Relaxed surfaces of TaSiAs (P4/nmm)

Miller indices refer to the conventional cell with roughly a = 3.5 Å, c = 7.8 Å. A slab's termination, or an adsorbate's site, needn't be the most stable one. Unless it was free, the lattice is the bulk crystal's, which may come from another functional.

A (001) slab with NH3 added as an adsorbate (As16H3NSi16Ta16), relaxed in RPBE with the first 24 atoms held:
52
Lattice="7.0678 0 0 0 7.0678 0 0 0 29.047" pbc="T T F"
As 2.65 2.65 6.171
As 6.184 2.65 6.171
As 2.65 6.184 6.171
As 6.184 6.184 6.171
Ta 0.883 0.883 7.289
Ta 4.417 0.883 7.289
Ta 0.883 4.417 7.289
Ta 4.417 4.417 7.289
Si 2.65 0.883 9.29
Si 6.184 0.883 9.29
Si 0.883 2.65 9.29
Si 4.417 2.65 9.29
Si 2.65 4.417 9.29
Si 6.184 4.417 9.29
Si 0.883 6.184 9.29
Si 4.417 6.184 9.29
Ta 2.65 2.65 11.321
Ta 6.184 2.65 11.321
Ta 2.65 6.184 11.321
Ta 6.184 6.184 11.321
As 0.883 0.883 12.414
As 4.417 0.883 12.414
As 0.883 4.417 12.414
As 4.417 4.417 12.414
As 2.65 2.65 14.131
As 6.184 2.65 14.128
As 2.65 6.184 14.139
As 6.183 6.184 14.132
Ta 0.875 0.891 15.221
Ta 4.424 0.891 15.221
Ta 0.875 4.41 15.221
Ta 4.424 4.41 15.221
Si 2.65 0.892 17.231
Si 2.65 4.409 17.231
Si 0.873 6.184 17.231
Si 4.425 6.184 17.231
Si 6.183 0.894 17.274
Si 0.872 2.65 17.273
Si 4.427 2.65 17.275
Si 6.183 4.407 17.274
Ta 2.65 6.184 19.188
Ta 2.645 2.65 19.258
Ta 6.183 6.184 19.257
Ta 6.187 2.65 19.354
As 0.942 0.824 20.343
As 4.357 0.824 20.342
As 0.942 4.477 20.343
As 4.357 4.476 20.342
N 6.233 2.65 21.878
H 5.746 1.822 22.238
H 0.12 2.65 22.248
H 5.746 3.479 22.238

A (001) slab with NH3 added as an adsorbate (As16H3NSi16Ta16), relaxed in RPBE with the first 24 atoms held:
52
Lattice="7.0678 0 0 0 7.0678 0 0 0 29.047" pbc="T T F"
As 2.65 2.65 6.171
As 6.184 2.65 6.171
As 2.65 6.184 6.171
As 6.184 6.184 6.171
Ta 0.883 0.883 7.289
Ta 4.417 0.883 7.289
Ta 0.883 4.417 7.289
Ta 4.417 4.417 7.289
Si 2.65 0.883 9.29
Si 6.184 0.883 9.29
Si 0.883 2.65 9.29
Si 4.417 2.65 9.29
Si 2.65 4.417 9.29
Si 6.184 4.417 9.29
Si 0.883 6.184 9.29
Si 4.417 6.184 9.29
Ta 2.65 2.65 11.321
Ta 6.184 2.65 11.321
Ta 2.65 6.184 11.321
Ta 6.184 6.184 11.321
As 0.883 0.883 12.414
As 4.417 0.883 12.414
As 0.883 4.417 12.414
As 4.417 4.417 12.414
As 2.65 2.65 14.131
As 6.184 2.65 14.132
As 2.65 6.184 14.131
As 6.184 6.184 14.131
Ta 0.884 0.883 15.22
Ta 4.417 0.883 15.219
Ta 0.883 4.417 15.22
Ta 4.417 4.417 15.22
Si 2.65 0.883 17.252
Si 6.184 0.883 17.252
Si 0.884 2.65 17.252
Si 4.417 2.65 17.252
Si 2.651 4.417 17.252
Si 6.184 4.417 17.252
Si 0.884 6.184 17.252
Si 4.417 6.184 17.252
Ta 2.65 2.65 19.253
Ta 6.184 2.65 19.253
Ta 2.65 6.183 19.253
Ta 6.184 6.183 19.253
As 0.883 0.882 20.371
As 4.418 0.882 20.374
As 0.883 4.417 20.371
As 4.417 4.417 20.371
H 3.756 1.231 23.862
N 3.35 1.466 24.771
H 3.04 0.577 25.171
H 4.135 1.772 25.351
